Relaxed crystal structures

Ga4GeAs2Te (I-42m), relaxed in r2SCAN+rVV10:
{"group": "I-42m", "cell": {"a": 5.785, "c": 11.599}, "sites": [["Ga", "8i", 0.2284, 0.2284, 0.1307], ["Ge", "2a", 0, 0, 0], ["As", "4d", 0, 0.5, 0.25], ["Te", "2b", 0, 0, 0.5]]}

Ga4GeBi2Te (I-42m), relaxed in r2SCAN+rVV10:
{"group": "I-42m", "cell": {"a": 6.124, "c": 12.284}, "sites": [["Ga", "8i", 0.2279, 0.2279, 0.1187], ["Ge", "2a", 0, 0, 0], ["Bi", "4d", 0, 0.5, 0.25], ["Te", "2b", 0, 0, 0.5]]}

Ga4SiSb2Te (I-42m), relaxed in r2SCAN+rVV10:
{"group": "I-42m", "cell": {"a": 5.996, "c": 11.998}, "sites": [["Ga", "8i", 0.2252, 0.2252, 0.1214], ["Si", "2a", 0, 0, 0], ["Sb", "4d", 0, 0.5, 0.25], ["Te", "2b", 0, 0, 0.5]]}
